Relaxed structures: P-3c1 Mg4Ta2O9(0001) on F-43m BN(111)A

1 cell of Mg4Ta2O9(0001) on 4 of BN(111)A, with [2-1-10] along [10-1]; the film is strained by −0.6% and −0.6% in the plane and +0.5% along its normal. The learned potential PET-MAD placed the film on the substrate, for up to three pairs of terminations. DFT then relaxed up to 6 Å on each side of the interface, with the rest of the substrate held and the rest of the film rigid, and the same atoms of each slab alone.

The interface (36 B, 12 Mg, 36 N, 27 O and 6 Ta atoms), relaxed in r2SCAN+rVV10:
117
Lattice="5.1061 0 0 2.5531 4.422 0 0 0 53.76" pbc="T T F"
B 5.101 2.946 7.404
N 5.106 0 8.12
N 3.9 2.254 8.096
N 6.309 2.256 8.105
N 5.107 4.34 8.101
B 1.224 0.707 8.5
B 3.884 0.707 8.497
B 2.553 3.011 8.499
B 5.117 2.956 8.969
N 1.284 0.735 10.225
N 3.827 0.738 10.224
N 2.552 2.942 10.224
N 5.104 2.949 10.378
B 2.557 1.473 10.736
B 5.107 1.437 10.779
B 3.797 3.699 10.784
B 6.413 3.703 10.782
N 2.553 1.474 12.334
N 5.106 1.474 12.334
N 3.83 3.685 12.334
N 6.383 3.685 12.334
B 0 0 12.855
B 2.553 0 12.855
B 1.277 2.211 12.855
B 3.83 2.211 12.855
N 0 0 14.419
N 2.553 0 14.419
N 1.277 2.211 14.419
N 3.83 2.211 14.419
B 1.276 0.737 14.94
B 3.83 0.737 14.94
B 2.553 2.948 14.94
B 5.106 2.948 14.94
N 1.276 0.737 16.503
N 3.83 0.737 16.503
N 2.553 2.948 16.503
N 5.106 2.948 16.503
B 2.553 1.474 17.025
B 5.106 1.474 17.025
B 3.83 3.685 17.025
B 6.383 3.685 17.025
N 2.553 1.474 18.588
N 5.106 1.474 18.588
N 3.83 3.685 18.588
N 6.383 3.685 18.588
B 0 0 19.109
B 2.553 0 19.109
B 1.277 2.211 19.109
B 3.83 2.211 19.109
N 0 0 20.673
N 2.553 0 20.673
N 1.277 2.211 20.673
N 3.83 2.211 20.673
B 1.276 0.737 21.194
B 3.83 0.737 21.194
B 2.553 2.948 21.194
B 5.106 2.948 21.194
N 5.105 2.95 22.739
N 1.28 0.731 22.761
N 3.832 0.743 22.76
N 2.549 2.95 22.765
B 2.558 1.478 23.244
B 5.114 1.466 23.292
B 3.814 3.674 23.311
B 6.385 3.703 23.276
N 5.134 1.526 24.832
N 2.542 1.472 24.865
N 3.854 3.633 24.883
N 6.314 3.683 24.861
B 6.344 2.244 25.059
B 5.057 4.38 25.07
B 3.901 2.2 25.355
Mg 5.084 0.048 26.266
O 4.02 1.977 26.895
O 1.663 0.305 27.35
O 6.651 3.138 27.424
Ta 4.933 3.196 28.132
Mg 2.313 1.697 28.677
O 3.064 0.047 29.639
O 5.606 1.846 29.584
O 3.413 3.112 29.592
Mg 4.886 0.179 30.443
Ta 4.877 3.127 31.114
O 1.359 0.112 31.931
O 4.143 1.583 31.932
O 6.581 3.26 31.932
Mg 2.326 1.652 32.887
Mg 4.879 0.178 33.338
O 3.061 0.245 34.294
O 5.847 1.719 34.292
O 3.176 2.992 34.293
Ta 4.879 3.125 35.116
Mg 2.326 1.651 35.781
O 4.147 1.84 36.62
O 6.357 3.134 36.62
O 4.133 4.402 36.62
Mg 4.879 0.177 37.467
Ta 4.878 3.125 38.124
O 3.279 0.12 38.948
O 5.628 1.59 38.949
O 3.173 3.243 38.945
Mg 2.325 1.652 39.912
Mg 4.878 0.177 40.349
O 1.573 0.238 41.316
O 3.924 1.709 41.313
O 6.584 3.007 41.314
Ta 4.879 3.125 42.145
Mg 2.325 1.651 42.764
O 5.626 1.83 43.638
O 3.382 3.122 43.64
O 5.624 4.42 43.64
Mg 4.878 0.174 44.597
Ta 4.878 3.121 45.127
O 1.379 0.083 45.969
O 4.154 1.61 45.967
O 6.549 3.249 45.966
Mg 2.325 1.648 46.373

The strained slab of P-3c1 Mg4Ta2O9(0001) alone (12 Mg, 27 O and 6 Ta atoms), relaxed in r2SCAN+rVV10:
45
Lattice="5.1061 0 0 2.5531 4.422 0 0 0 33.6" pbc="T T F"
Mg 4.865 0.194 7.086
O 1.591 0.228 7.448
O 3.92 1.765 7.447
O 6.531 3.013 7.448
Ta 4.865 3.142 8.295
Mg 2.312 1.669 8.804
O 3.063 0.018 9.779
O 5.615 1.845 9.779
O 3.367 3.143 9.779
Mg 4.866 0.195 10.658
Ta 4.866 3.143 11.281
O 1.347 0.13 12.109
O 4.131 1.601 12.11
O 6.569 3.278 12.11
Mg 2.314 1.67 13.065
Mg 4.867 0.196 13.516
O 3.048 0.263 14.473
O 5.835 1.737 14.47
O 3.164 3.01 14.472
Ta 4.867 3.143 15.294
Mg 2.314 1.669 15.959
O 4.135 1.858 16.798
O 6.345 3.151 16.798
O 4.12 4.42 16.798
Mg 4.867 0.195 17.645
Ta 4.866 3.143 18.302
O 3.267 0.138 19.126
O 5.616 1.608 19.127
O 3.161 3.261 19.124
Mg 2.313 1.669 20.09
Mg 4.866 0.195 20.527
O 1.561 0.256 21.494
O 3.912 1.727 21.491
O 6.572 3.025 21.493
Ta 4.867 3.143 22.323
Mg 2.313 1.669 22.942
O 3.058 0.016 23.818
O 5.614 1.847 23.816
O 3.37 3.14 23.818
Mg 4.866 0.192 24.775
Ta 4.866 3.139 25.305
O 1.367 0.1 26.148
O 4.142 1.628 26.145
O 6.537 3.267 26.145
Mg 2.313 1.666 26.552

The interface (36 B, 12 Mg, 36 N, 27 O and 6 Ta atoms), relaxed in r2SCAN+rVV10:
117
Lattice="5.1061 0 0 2.5531 4.422 0 0 0 53.76" pbc="T T F"
N 0.009 0.008 6.801
N 2.545 0.007 6.803
N 1.276 2.204 6.804
B 1.278 0.739 7.219
B 3.83 0.449 7.302
B 2.302 3.096 7.3
B 5.358 3.095 7.303
N 3.831 0.761 8.831
N 2.576 2.936 8.83
N 5.086 2.936 8.831
N 1.278 0.737 8.873
B 2.543 1.467 9.351
B 5.119 1.468 9.351
B 3.831 3.698 9.351
B 6.385 3.684 9.37
N 2.553 1.474 10.915
N 5.106 1.474 10.915
N 3.83 3.685 10.915
N 6.383 3.685 10.915
B 0 0 11.436
B 2.553 0 11.436
B 1.277 2.211 11.436
B 3.83 2.211 11.436
N 0 0 12.999
N 2.553 0 12.999
N 1.277 2.211 12.999
N 3.83 2.211 12.999
B 1.276 0.737 13.52
B 3.83 0.737 13.52
B 2.553 2.948 13.52
B 5.106 2.948 13.52
N 1.276 0.737 15.084
N 3.83 0.737 15.084
N 2.553 2.948 15.084
N 5.106 2.948 15.084
B 2.553 1.474 15.605
B 5.106 1.474 15.605
B 3.83 3.685 15.605
B 6.383 3.685 15.605
N 2.553 1.474 17.168
N 5.106 1.474 17.168
N 3.83 3.685 17.168
N 6.383 3.685 17.168
B 0 0 17.689
B 2.553 0 17.689
B 1.277 2.211 17.689
B 3.83 2.211 17.689
N 0 0 19.253
N 2.553 0 19.253
N 1.277 2.211 19.253
N 3.83 2.211 19.253
B 1.276 0.737 19.774
B 3.83 0.737 19.774
B 2.553 2.948 19.774
B 5.106 2.948 19.774
N 1.276 0.727 21.35
N 3.828 0.739 21.335
N 2.563 2.957 21.349
N 5.095 2.956 21.35
B 2.555 1.475 21.839
B 5.103 1.474 21.84
B 6.382 3.69 21.841
B 3.829 3.687 21.9
N 2.52 1.493 23.381
N 5.138 1.492 23.382
N 6.382 3.648 23.383
B 6.382 2.211 23.604
N 3.831 3.684 23.885
B 2.704 0.089 24.09
B 4.955 0.087 24.089
B 3.829 2.035 24.089
N 3.831 0.736 25.047
Mg 3.827 0.739 27.118
O 0.56 0.775 27.586
O 2.877 2.314 27.584
O 5.492 3.551 27.586
Ta 3.827 3.687 28.429
Mg 6.38 2.213 28.934
O 2.021 0.564 29.923
O 4.58 2.392 29.923
O 2.33 3.682 29.923
Mg 3.828 0.739 30.791
Ta 3.828 3.687 31.422
O 5.415 0.674 32.25
O 3.093 2.145 32.251
O 5.531 3.822 32.251
Mg 6.382 2.214 33.206
Mg 3.828 0.74 33.657
O 2.01 0.807 34.613
O 4.796 2.281 34.611
O 2.126 3.554 34.612
Ta 3.828 3.687 35.435
Mg 6.381 2.213 36.099
O 0.529 0.542 36.938
O 3.097 2.402 36.939
O 5.306 3.696 36.939
Mg 3.828 0.739 37.786
Ta 3.828 3.687 38.443
O 2.228 0.682 39.267
O 4.577 2.152 39.268
O 7.229 3.805 39.264
Mg 6.381 2.213 40.231
Mg 3.827 0.74 40.668
O 0.522 0.8 41.634
O 2.873 2.271 41.632
O 5.533 3.569 41.633
Ta 3.828 3.687 42.464
Mg 6.38 2.213 43.083
O 2.02 0.56 43.959
O 4.575 2.392 43.957
O 2.332 3.684 43.959
Mg 3.828 0.736 44.916
Ta 3.828 3.683 45.446
O 5.435 0.645 46.288
O 3.103 2.172 46.286
O 5.499 3.811 46.285
Mg 6.381 2.21 46.692
